Relaxed structures from a DFT study of these cases:
- a Zn vacancy near the interface of amorphous Al2O3 on amorphous InGaZn4O7
- a Zn vacancy with added H near the interface of amorphous Al2O3 on amorphous InGaZn4O7

They can include metastable forms and reference structures, such as a clean host or a free molecule. Learned potentials proposed many of the starting structures, and made any amorphous part.

A periodic cell (Al52Ga11HIn11O155Zn43, charge -1), relaxed in r2SCAN:
273
Lattice="11 0 0 0 11 0 0 0 25.5228" pbc="T T T"
Al 3.611 1.346 0.061
Zn 3.564 4.397 0.051
Zn 0.547 1.326 0.208
O 5.516 3.886 0.174
O 8.562 7.748 0.165
Al 10.667 4.578 0.352
Zn 2.234 6.967 0.388
Zn 5.076 8.618 0.372
Ga 6.633 0.483 0.518
Zn 10.51 7.905 0.471
O 6.996 9.714 0.578
In 7.541 5.792 0.671
O 3.197 8.835 0.794
O 2.986 5.597 1.444
O 5.984 7.187 1.413
Zn 8.626 2.248 1.454
O 3.969 1.831 1.723
O 10.434 1.517 1.844
O 6.873 1.317 2.138
O 7.768 3.92 2.07
O 10.853 4.454 2.139
O 0.873 7.588 2.114
In 7.752 8.423 2.112
In 5.709 3.158 2.286
Zn 4.465 6.492 2.399
O 8.607 6.532 2.525
Zn 1.352 5.683 2.595
Zn 2.393 8.869 2.658
Zn 10.771 10.852 2.815
O 9.566 9.323 2.935
O 1.706 10.646 3.03
Ga 3.076 0.914 3.089
Zn 0.35 2.748 3.161
O 4.875 4.841 3.323
In 8.953 4.786 3.629
Zn 10.534 7.693 3.603
O 3.815 7.877 3.65
O 6.971 9.544 3.652
O 2.174 2.404 3.803
Zn 6.326 0.577 3.88
O 4.424 10.942 3.862
O 5.5 2.474 4.39
O 1.969 5.44 4.445
Zn 5.308 8.892 4.486
Ga 8.671 9.983 4.589
O 10.219 3.325 4.696
In 3.427 3.813 4.691
O 10.31 0.124 4.788
Zn 5.754 5.713 4.835
O 0.95 8.33 4.912
O 9.973 6.251 4.991
Zn 2.635 7.267 5.121
O 7.58 4.983 5.269
Zn 1.005 10.269 5.334
O 7.695 0.381 5.373
O 6.369 7.344 5.579
In 0.395 4.782 5.741
O 8.98 8.579 5.734
Zn 4.361 0.451 5.755
Zn 9.472 1.546 5.9
Ga 8.15 6.836 5.895
O 4.659 4.646 6.096
O 2.498 0.196 6.202
In 6.479 3.191 6.159
O 5.167 9.712 6.245
O 1.889 3.545 6.624
In 10.752 7.896 6.683
O 3.321 7.7 6.867
Zn 1.585 1.617 7.033
Zn 6.747 10.714 6.987
O 5.482 1.391 7.073
O 8.238 2.446 7.102
Zn 5.462 8.135 7.323
O 0.625 6.107 7.402
O 0.778 9.516 7.426
Zn 2.852 9.554 7.455
O 10.757 1.477 7.561
O 8.75 6.879 7.709
Zn 4.705 5.083 7.986
O 6.258 3.982 8.163
Zn 2.365 6.77 8.241
Zn 9.72 2.846 8.506
Ga 2.023 3.81 8.492
O 6.904 9.48 8.493
Zn 4.274 1.128 8.592
O 5.686 6.693 8.582
Zn 6.988 2.285 8.747
Zn 7.349 5.571 8.7
Zn 0.089 10.855 8.654
O 2.618 2.099 8.869
O 3.934 10.238 8.925
Zn 10.291 5.677 8.994
O 3.144 5.105 9.12
O 8.808 4.474 9.248
In 8.602 8.441 9.323
O 0.436 3.966 9.371
O 9.554 10.234 9.7
O 5.699 1.372 9.944
O 10.491 7.332 9.923
O 2.408 7.714 9.859
O 8.532 2.07 10.005
Zn 5.816 10.189 10.097
O 1.255 10.958 10.217
Zn 5.493 7.231 10.411
O 7.551 7.087 10.54
In 2.905 9.593 10.71
Ga 8.617 0.444 10.858
In 2.171 1.692 10.978
Ga 8.429 3.692 11.044
Ga 0.998 7.339 10.98
Zn 3.442 5.125 11.24
O 6.608 3.938 11.293
Zn 0.496 4.384 11.334
O 4.835 8.833 11.258
Ga 5.438 2.49 11.373
H 8.068 6.966 11.356
O 7.223 10.462 11.414
O 3.732 3.201 11.504
Zn 10.822 10.076 11.472
O 9.693 4.823 11.714
O 3.5 0.313 11.836
O 9.984 0.712 12.018
O 1.67 5.846 11.996
O 4.93 6.13 11.965
O 1.237 8.834 12.014
O 0.876 2.728 12.223
O 9.5 8.936 12.613
Zn 6.508 5.304 12.753
O 8.401 2.639 12.857
Zn 4.76 7.839 13.003
Zn 7.787 9.582 13.047
O 5.628 1.66 13.124
Ga 10.198 2.18 13.14
Al 4.139 0.558 13.428
Zn 9.695 5.466 13.536
O 7.96 6.234 13.615
Zn 0.013 8.643 13.668
O 3.015 7.567 13.869
Zn 4.303 3.302 14.02
Al 1.984 6.122 13.979
Ga 7.102 2.451 14.111
Zn 1.611 2.693 14.147
O 6.344 8.342 14.12
O 2.729 4.485 14.194
O 0.212 6.733 14.192
O 3.222 1.678 14.332
O 10.458 3.852 14.313
O 6.16 4.094 14.329
O 4.233 10.005 14.335
O 0.135 1.356 14.464
O 7.199 10.66 14.616
O 1.249 9.691 14.82
Al 2.854 8.956 14.93
Al 7.576 7.303 14.951
Al 5.786 9.774 15.249
Al 0.351 0.052 15.534
O 7.772 1.916 15.771
O 9.034 7.852 15.837
Al 8.118 0.212 15.976
Al 10.703 3.819 16.033
Al 5.875 4.805 16.041
O 4.34 5.749 16.002
O 1.795 6.049 15.952
Al 0.149 6.744 16.016
O 9.707 10.46 15.968
Al 2.938 4.497 16.108
O 1.458 3.311 16.214
O 4.565 3.298 16.152
O 6.835 6.396 16.256
O 5.303 0.193 16.552
O 10.078 5.456 16.576
O 3.171 8.441 16.584
O 6.311 8.92 16.713
O 0.906 0.565 17.047
O 7.361 4.179 16.982
Al 9.723 8.995 16.958
Al 4.813 1.821 17.079
O 0.321 8.219 17.051
O 9.836 2.901 17.206
Al 3.497 6.538 17.397
Al 1.595 2.047 17.483
Al 7.946 2.57 17.511
Al 8.502 5.423 17.5
O 7.713 0.018 17.724
Al 6.405 7.488 17.803
Al 1.904 8.681 17.813
O 3.261 1.576 17.924
O 3.038 4.77 17.906
Al 6.046 10.271 17.97
O 6.144 2.348 18.199
O 5.003 6.59 18.443
O 7.76 6.631 18.587
O 2.403 7.231 18.626
O 9.469 9.444 18.667
O 2.188 10.058 18.838
O 1.077 2.971 18.896
O 8.784 1.918 19.068
Al 10.186 3.106 19.064
O 9.146 4.595 19.064
O 5.977 8.852 19.095
Al 8.916 0.155 19.224
Al 3.29 0.38 19.233
O 5.048 0.15 19.322
Al 2.483 4.204 19.45
Al 5.713 3.111 19.708
O 3.912 3.125 20.091
O 6.433 4.702 20.053
O 1.125 5.307 20.074
Al 8.175 5.632 20.139
Al 5.178 5.949 20.078
Al 9.986 8.511 20.06
O 0.713 8.422 20.163
O 10.656 0.263 20.269
Al 2.012 6.978 20.335
Al 1.162 10.158 20.423
O 9.344 6.99 20.469
O 3.557 5.597 20.64
Al 5.026 8.66 20.574
O 7.737 10.838 20.556
O 2.426 0.44 20.793
Al 6.076 0.359 20.84
O 10.52 3.045 20.923
O 3.296 8.351 20.989
O 5.872 2.079 21.14
O 5.84 7.172 21.196
Al 0.561 4.367 21.424
O 9.492 9.192 21.641
Al 10.724 1.448 21.662
O 5.286 10.004 21.664
Al 4.22 2.643 21.837
O 8.358 5.547 22.02
O 2.179 3.76 22.055
O 1.821 6.647 22.149
Al 9.019 7.298 22.188
Al 8.39 10.501 22.224
O 0.936 10.073 22.371
O 9.221 1.143 22.53
Al 3.271 5.342 22.511
Al 2.332 0.325 22.587
O 3.938 1.161 22.778
O 4.696 4.085 22.817
Al 2.962 8.075 22.759
O 1.047 1.625 22.938
O 6.828 0.329 23.013
O 10.776 4.813 22.967
O 7.624 7.929 23.015
Al 5.962 7.219 23.086
O 4.197 6.831 23.17
Al 8.94 4.584 23.34
O 10.427 7.497 23.276
O 7.539 3.377 23.403
Al 10.603 9.313 23.385
Al 5.06 10.575 23.39
O 3.246 9.85 23.496
Al 7.89 1.66 23.569
Al 0.807 6.361 23.669
Al 1.634 3.265 23.786
O 8.953 9.953 23.895
Al 6.024 4.212 24
O 2.266 5.091 24.098
O 5.742 8.869 24.09
O 6.52 5.875 24.208
O 1.929 7.865 24.241
Al 7.697 8.885 24.557
O 3.007 2.739 24.786
Al 2.111 9.568 25.025
O 5.038 0.414 25.089
O 0.379 3.156 25.114
O 9.062 4.735 25.123
O 0.285 9.536 25.101
O 8.008 1.467 25.294
O 0.329 6.147 25.439
O 2.167 0.32 25.505

A periodic cell (Al52Ga11HIn11O155Zn43, charge -1), relaxed in r2SCAN:
273
Lattice="11 0 0 0 11 0 0 0 25.5228" pbc="T T T"
Al 3.616 1.352 0.048
Zn 3.557 4.399 0.054
Zn 0.551 1.33 0.208
O 5.514 3.894 0.176
O 8.559 7.746 0.163
Al 10.674 4.579 0.354
Zn 2.229 6.973 0.394
Zn 5.075 8.626 0.37
Ga 6.639 0.492 0.515
Zn 10.508 7.909 0.476
O 6.998 9.722 0.568
In 7.552 5.801 0.675
O 3.197 8.841 0.792
Zn 8.618 2.281 1.443
O 2.981 5.6 1.448
O 5.987 7.19 1.413
O 3.955 1.86 1.707
O 10.425 1.542 1.833
O 6.866 1.346 2.127
O 7.763 3.953 2.079
O 10.848 4.464 2.141
O 0.858 7.598 2.112
In 7.738 8.434 2.108
In 5.703 3.183 2.282
Zn 4.455 6.512 2.395
O 8.637 6.565 2.545
Zn 1.339 5.698 2.598
Zn 2.364 8.89 2.647
Zn 10.747 10.872 2.796
O 9.54 9.355 2.902
O 1.682 10.672 3.001
Ga 3.049 0.94 3.062
Zn 0.331 2.762 3.165
O 4.883 4.874 3.329
Zn 10.479 7.7 3.589
O 3.793 7.898 3.634
O 6.935 9.572 3.624
In 8.943 4.809 3.656
O 2.161 2.428 3.795
O 4.397 10.974 3.836
Zn 6.296 0.608 3.861
O 5.488 2.505 4.386
O 1.971 5.449 4.445
Zn 5.277 8.924 4.463
Ga 8.635 10.008 4.556
O 10.203 3.33 4.707
In 3.436 3.824 4.67
O 10.277 0.146 4.771
Zn 5.746 5.748 4.849
O 0.911 8.357 4.883
O 9.985 6.242 5.009
Zn 2.593 7.296 5.091
O 7.666 0.408 5.346
O 7.572 5.015 5.304
Zn 0.967 10.291 5.316
O 6.355 7.374 5.599
O 8.955 8.573 5.644
Zn 4.312 0.497 5.723
In 0.4 4.795 5.742
Zn 9.442 1.562 5.89
Ga 8.13 6.857 5.952
O 4.656 4.643 6.096
O 2.455 0.231 6.179
In 6.457 3.229 6.185
O 5.107 9.753 6.209
O 1.873 3.558 6.644
In 10.712 7.928 6.66
O 3.263 7.737 6.834
Zn 6.689 10.77 6.939
Zn 1.548 1.633 7.041
O 5.426 1.438 7.051
O 8.201 2.437 7.111
Zn 5.383 8.176 7.292
O 0.623 6.136 7.417
O 0.75 9.538 7.403
Zn 2.81 9.586 7.423
O 10.724 1.46 7.573
O 8.892 7 7.729
Zn 4.679 5.098 7.972
O 6.235 4.003 8.226
Zn 2.398 6.765 8.224
Zn 9.71 2.83 8.511
Ga 2.011 3.82 8.511
O 5.534 6.741 8.528
O 6.785 9.569 8.45
Zn 4.261 1.154 8.583
Zn 0.06 10.831 8.665
Zn 6.99 2.3 8.764
Zn 10.237 5.667 8.818
O 2.598 2.104 8.887
O 3.865 10.272 8.913
Zn 7.235 5.557 8.989
O 3.128 5.114 9.151
O 8.811 4.442 9.25
O 0.422 3.979 9.374
In 8.315 8.482 9.417
O 9.561 10.111 9.702
O 2.201 7.784 9.782
O 5.704 1.353 9.949
O 8.534 2.024 10.022
Zn 5.724 10.218 10.092
O 10.426 6.995 10.328
O 1.201 10.956 10.253
O 7.484 6.926 10.416
Zn 5.537 7.254 10.403
In 2.858 9.597 10.688
Ga 8.621 0.373 10.827
In 2.178 1.676 10.985
H 9.824 6.529 10.959
Ga 8.468 3.668 11.063
Ga 1.11 7.268 11.131
Zn 3.511 5.083 11.25
O 4.769 8.821 11.237
O 6.64 3.929 11.282
Zn 0.504 4.362 11.325
O 7.279 10.256 11.301
Ga 5.468 2.484 11.378
O 3.758 3.173 11.521
Zn 10.814 10.023 11.512
O 9.709 4.838 11.745
O 3.515 0.299 11.821
O 9.933 0.65 12.043
O 4.959 6.124 11.964
O 1.748 5.773 12.056
O 1.274 8.818 12.072
O 0.865 2.7 12.214
Zn 6.61 5.379 12.685
O 9.549 8.899 12.665
O 8.439 2.656 12.862
Zn 4.77 7.826 12.989
Zn 7.804 9.495 13.032
O 5.681 1.615 13.1
Ga 10.215 2.127 13.142
Al 4.167 0.544 13.411
Zn 9.72 5.419 13.6
O 8.001 6.17 13.719
Zn 0.041 8.624 13.739
O 3.045 7.543 13.894
Zn 4.33 3.302 14.006
Al 2.033 6.091 14.038
Ga 7.122 2.466 14.103
O 6.362 8.306 14.116
Zn 1.624 2.682 14.155
O 2.748 4.451 14.235
O 0.259 6.701 14.227
O 3.253 1.677 14.3
O 10.508 3.807 14.335
O 6.167 4.092 14.298
O 4.26 9.992 14.326
O 0.182 1.307 14.442
O 7.234 10.618 14.597
Al 2.891 8.943 14.942
O 1.288 9.675 14.855
Al 7.591 7.287 14.988
Al 5.813 9.755 15.24
Al 0.379 0.036 15.552
O 7.795 1.896 15.752
O 9.044 7.838 15.871
Al 8.141 0.19 15.957
Al 5.902 4.787 16.026
O 4.363 5.72 16.015
O 1.841 6.033 16
O 9.734 10.442 15.967
O 4.59 3.272 16.149
Al 10.731 3.798 16.056
Al 2.982 4.449 16.139
Al 0.19 6.718 16.053
O 1.483 3.287 16.238
O 6.845 6.381 16.288
O 5.328 0.178 16.544
O 10.102 5.435 16.591
O 3.204 8.432 16.595
O 6.332 8.904 16.71
O 7.39 4.156 16.961
Al 9.745 8.985 16.971
O 0.912 0.556 17.068
Al 4.835 1.801 17.082
O 0.344 8.207 17.063
O 9.856 2.874 17.214
Al 3.504 6.513 17.401
Al 1.61 2.032 17.512
Al 7.966 2.546 17.503
Al 8.507 5.415 17.5
O 7.738 0.011 17.712
Al 6.412 7.476 17.815
Al 1.932 8.671 17.819
O 3.281 1.56 17.927
O 3.072 4.739 17.932
Al 6.071 10.26 17.963
O 6.164 2.336 18.196
O 5.006 6.59 18.456
O 7.769 6.619 18.6
O 2.412 7.214 18.628
O 9.486 9.438 18.675
O 2.21 10.049 18.843
O 1.09 2.958 18.92
O 8.791 1.909 19.075
Al 10.192 3.095 19.074
O 9.153 4.585 19.064
O 5.997 8.847 19.096
Al 8.934 0.147 19.226
Al 3.313 0.368 19.241
O 5.072 0.144 19.317
Al 2.501 4.195 19.48
Al 5.732 3.098 19.706
O 3.931 3.104 20.105
O 6.442 4.69 20.053
O 1.129 5.307 20.072
Al 8.187 5.623 20.142
Al 5.185 5.934 20.082
Al 10.002 8.502 20.066
O 0.728 8.42 20.166
O 10.672 0.262 20.27
Al 2.017 6.973 20.336
Al 1.176 10.154 20.425
O 9.365 6.978 20.475
O 3.563 5.579 20.643
Al 5.038 8.647 20.571
O 7.754 10.825 20.554
Al 6.095 0.345 20.837
O 2.443 0.43 20.796
O 10.516 3.046 20.931
O 3.309 8.34 20.987
O 5.901 2.067 21.14
O 5.848 7.16 21.196
Al 0.555 4.374 21.424
O 9.506 9.187 21.642
Al 10.733 1.448 21.663
O 5.298 9.994 21.66
Al 4.259 2.628 21.843
O 2.17 3.771 22.05
O 8.358 5.546 22.023
O 1.827 6.645 22.149
Al 9.027 7.295 22.191
Al 8.402 10.493 22.225
O 0.945 10.071 22.374
O 9.229 1.138 22.529
Al 3.273 5.334 22.512
Al 2.342 0.323 22.59
O 3.955 1.151 22.778
O 4.705 4.079 22.818
Al 2.971 8.069 22.759
O 1.057 1.624 22.933
O 6.837 0.32 23.012
O 10.773 4.818 22.969
O 7.629 7.932 23.008
Al 5.969 7.214 23.085
O 4.205 6.822 23.169
Al 8.941 4.585 23.345
O 10.432 7.496 23.28
O 7.541 3.375 23.404
Al 10.613 9.31 23.387
Al 5.069 10.568 23.387
O 3.256 9.845 23.493
Al 7.896 1.658 23.565
Al 0.813 6.36 23.671
Al 1.637 3.267 23.778
O 8.962 9.949 23.896
Al 6.029 4.214 24.005
O 2.268 5.092 24.098
O 5.746 8.864 24.089
O 6.533 5.874 24.208
O 1.936 7.864 24.239
Al 7.699 8.886 24.553
O 3.018 2.743 24.766
Al 2.116 9.569 25.019
O 5.043 0.414 25.088
O 0.389 3.16 25.112
O 9.065 4.729 25.129
O 0.292 9.535 25.102
O 8.014 1.473 25.29
O 0.331 6.149 25.439
O 2.171 0.326 25.489

A periodic cell (Al52Ga11HIn11O155Zn43, net moment 1 μB), relaxed in r2SCAN:
273
Lattice="11 0 0 0 11 0 0 0 25.5228" pbc="T T T"
O 2.177 0.314 0.02
Al 3.618 1.345 0.07
Zn 3.574 4.391 0.053
Zn 0.553 1.325 0.194
O 5.523 3.884 0.176
O 8.572 7.753 0.169
Al 10.674 4.58 0.356
Zn 2.261 6.946 0.362
Zn 5.085 8.623 0.374
Ga 6.644 0.485 0.509
Zn 10.522 7.909 0.471
O 7.003 9.717 0.581
In 7.55 5.803 0.669
O 3.203 8.825 0.795
Zn 8.639 2.252 1.439
O 3 5.595 1.45
O 5.992 7.196 1.421
O 3.98 1.835 1.731
O 10.447 1.519 1.842
O 6.888 1.322 2.129
O 7.781 3.919 2.07
O 10.861 4.457 2.148
O 0.874 7.591 2.125
In 7.761 8.43 2.115
In 5.727 3.159 2.278
Zn 4.476 6.493 2.398
O 8.6 6.536 2.531
Zn 1.36 5.694 2.589
Zn 2.398 8.853 2.645
Zn 10.778 10.855 2.799
O 9.577 9.328 2.933
Ga 3.085 0.908 3.085
O 1.717 10.629 3.074
Zn 0.356 2.746 3.161
O 4.897 4.844 3.33
In 8.966 4.788 3.62
Zn 10.54 7.699 3.612
O 3.828 7.877 3.659
O 6.984 9.558 3.66
O 2.182 2.393 3.812
Zn 6.354 0.579 3.86
O 4.442 10.942 3.86
O 5.52 2.464 4.398
O 1.997 5.444 4.442
Zn 5.304 8.924 4.464
Ga 8.694 9.992 4.585
O 10.224 3.318 4.706
In 3.446 3.813 4.662
O 10.336 0.124 4.788
Zn 5.774 5.723 4.833
O 0.967 8.32 4.932
O 9.984 6.245 4.979
Zn 2.65 7.271 5.127
O 7.592 4.978 5.275
Zn 1.06 10.272 5.266
O 7.724 0.402 5.374
O 6.385 7.344 5.603
Zn 4.398 0.508 5.734
In 0.408 4.802 5.721
O 8.989 8.578 5.711
Zn 9.491 1.567 5.878
Ga 8.172 6.827 5.918
O 4.692 4.603 6.092
O 2.531 0.212 6.191
In 6.516 3.209 6.153
O 5.165 9.737 6.24
O 1.882 3.551 6.611
In 10.747 7.913 6.698
O 3.369 7.709 6.881
Zn 1.591 1.626 6.996
Zn 6.772 10.711 6.961
O 5.516 1.423 7.083
O 8.257 2.455 7.133
Zn 5.469 8.137 7.287
O 0.659 6.116 7.4
O 0.837 9.495 7.44
Zn 2.897 9.587 7.417
O 10.766 1.472 7.55
O 8.861 6.895 7.694
Zn 4.648 5.049 7.953
O 6.279 4.02 8.216
Zn 2.363 6.804 8.247
Zn 9.751 2.85 8.509
Ga 1.976 3.834 8.468
O 5.608 6.671 8.535
O 6.901 9.45 8.45
Zn 4.292 1.178 8.582
Zn 0.075 10.833 8.588
Zn 7.034 2.287 8.752
O 2.632 2.14 8.853
Zn 10.216 5.704 8.928
O 3.957 10.274 8.922
Zn 7.21 5.558 8.966
O 3.11 5.11 9.118
O 0.371 3.968 9.334
O 8.747 4.461 9.257
In 8.556 8.365 9.399
O 9.591 10.174 9.723
O 5.734 1.394 9.942
O 2.4 7.726 9.886
O 8.608 2.033 10.042
O 10.464 7.298 9.961
Zn 5.777 10.172 10.01
O 1.295 0.008 10.151
O 7.468 6.9 10.375
Zn 5.527 7.273 10.414
In 2.916 9.599 10.687
Ga 8.61 0.38 10.84
In 2.23 1.728 10.952
Ga 0.978 7.311 10.974
Ga 8.444 3.663 11.078
Zn 3.441 5.147 11.228
O 6.627 3.946 11.288
Zn 0.477 4.356 11.319
O 4.821 8.843 11.269
Zn 10.958 10.215 11.348
O 7.227 10.329 11.299
Ga 5.453 2.506 11.377
O 3.744 3.218 11.491
O 9.693 4.798 11.732
O 3.487 0.303 11.829
O 1.648 5.824 11.978
O 4.931 6.134 11.956
O 1.112 8.848 11.987
O 0.785 2.636 12.143
O 9.821 0.45 12.214
Zn 6.575 5.386 12.694
H 8.974 7.746 12.721
O 8.41 2.598 12.849
O 9.248 8.678 12.81
Zn 4.718 7.811 13.009
Zn 7.535 9.62 13.032
O 5.646 1.641 13.102
Ga 10.179 2.079 13.137
Al 4.133 0.567 13.42
Zn 9.678 5.38 13.572
O 8.001 6.276 13.643
Zn 0.01 8.656 13.644
O 2.954 7.579 13.834
Zn 4.305 3.338 14.017
Al 1.94 6.116 13.981
Ga 7.092 2.471 14.112
Zn 1.582 2.712 14.122
O 6.295 8.337 14.137
O 2.702 4.482 14.169
O 0.164 6.747 14.155
O 3.215 1.72 14.275
O 10.484 3.8 14.316
O 6.168 4.123 14.291
O 4.199 10.019 14.343
O 0.171 1.322 14.441
O 7.142 10.665 14.627
O 1.216 9.685 14.795
Al 2.825 8.953 14.924
Al 7.558 7.323 14.991
Al 5.731 9.785 15.297
Al 0.336 0.041 15.544
O 7.772 1.915 15.757
O 1.73 6.028 15.906
O 9.041 7.831 15.867
O 9.685 10.447 15.94
Al 8.096 0.207 15.974
Al 10.712 3.815 16.045
Al 5.863 4.808 16.03
O 4.308 5.746 15.986
Al 0.093 6.761 15.993
O 4.578 3.296 16.133
Al 2.904 4.506 16.097
O 1.461 3.293 16.211
O 6.791 6.404 16.257
O 5.287 0.184 16.573
O 10.061 5.443 16.56
O 3.16 8.436 16.568
O 6.339 8.925 16.723
O 7.364 4.181 16.962
O 0.32 8.227 17.041
Al 9.719 9 16.972
O 0.893 0.553 17.051
Al 4.814 1.829 17.086
O 9.836 2.893 17.206
Al 3.518 6.524 17.418
Al 1.593 2.034 17.487
Al 7.946 2.568 17.509
Al 8.51 5.404 17.515
O 7.714 0.032 17.723
Al 6.407 7.485 17.816
Al 1.903 8.674 17.817
O 3.26 1.573 17.921
O 3.022 4.771 17.893
Al 6.055 10.277 17.996
O 6.146 2.357 18.195
O 5.014 6.57 18.448
O 7.768 6.626 18.581
O 2.413 7.226 18.624
O 9.465 9.452 18.671
O 2.201 10.057 18.833
O 1.077 2.968 18.892
O 8.78 1.925 19.074
Al 10.188 3.101 19.073
O 9.151 4.593 19.068
O 5.963 8.845 19.097
Al 8.921 0.164 19.236
Al 3.301 0.379 19.237
O 5.06 0.16 19.335
Al 2.483 4.201 19.446
Al 5.721 3.113 19.713
O 3.916 3.131 20.084
O 6.443 4.702 20.058
O 1.13 5.304 20.074
Al 8.181 5.631 20.146
Al 5.185 5.944 20.093
O 0.716 8.423 20.146
Al 9.988 8.514 20.062
O 10.659 0.266 20.265
Al 2.017 6.976 20.337
Al 1.167 10.158 20.418
O 9.341 6.995 20.469
O 3.56 5.6 20.642
Al 5.022 8.66 20.584
O 7.736 10.834 20.556
O 2.426 0.445 20.788
Al 6.081 0.366 20.87
O 10.53 3.044 20.927
O 3.292 8.353 20.989
O 5.873 2.09 21.147
O 5.843 7.174 21.201
Al 0.57 4.367 21.429
O 9.499 9.194 21.642
Al 10.731 1.446 21.665
O 5.282 10.002 21.671
Al 4.215 2.652 21.839
O 8.367 5.549 22.024
O 2.189 3.758 22.061
O 1.821 6.646 22.15
Al 9.022 7.301 22.191
Al 8.394 10.5 22.224
O 0.941 10.072 22.363
O 9.224 1.143 22.524
Al 3.276 5.347 22.516
Al 2.336 0.326 22.583
O 3.94 1.164 22.774
O 4.7 4.092 22.82
Al 2.958 8.08 22.761
O 1.051 1.621 22.947
O 6.826 0.337 22.999
O 10.785 4.813 22.972
O 7.628 7.932 23.018
Al 5.964 7.226 23.092
O 4.198 6.84 23.173
Al 8.949 4.585 23.344
O 10.428 7.5 23.28
O 7.545 3.383 23.404
Al 10.608 9.316 23.384
Al 5.059 10.576 23.395
O 3.244 9.856 23.503
Al 7.893 1.666 23.561
Al 0.806 6.362 23.67
Al 1.639 3.266 23.791
O 8.956 9.958 23.895
Al 6.031 4.216 24
O 2.275 5.095 24.105
O 5.747 8.876 24.094
O 6.521 5.88 24.215
O 1.927 7.869 24.241
Al 7.705 8.886 24.56
O 3.009 2.734 24.791
Al 2.115 9.569 25.032
O 5.044 0.417 25.09
O 0.384 3.158 25.118
O 9.069 4.738 25.127
O 0.29 9.546 25.102
O 8.017 1.468 25.284
O 0.34 6.149 25.445
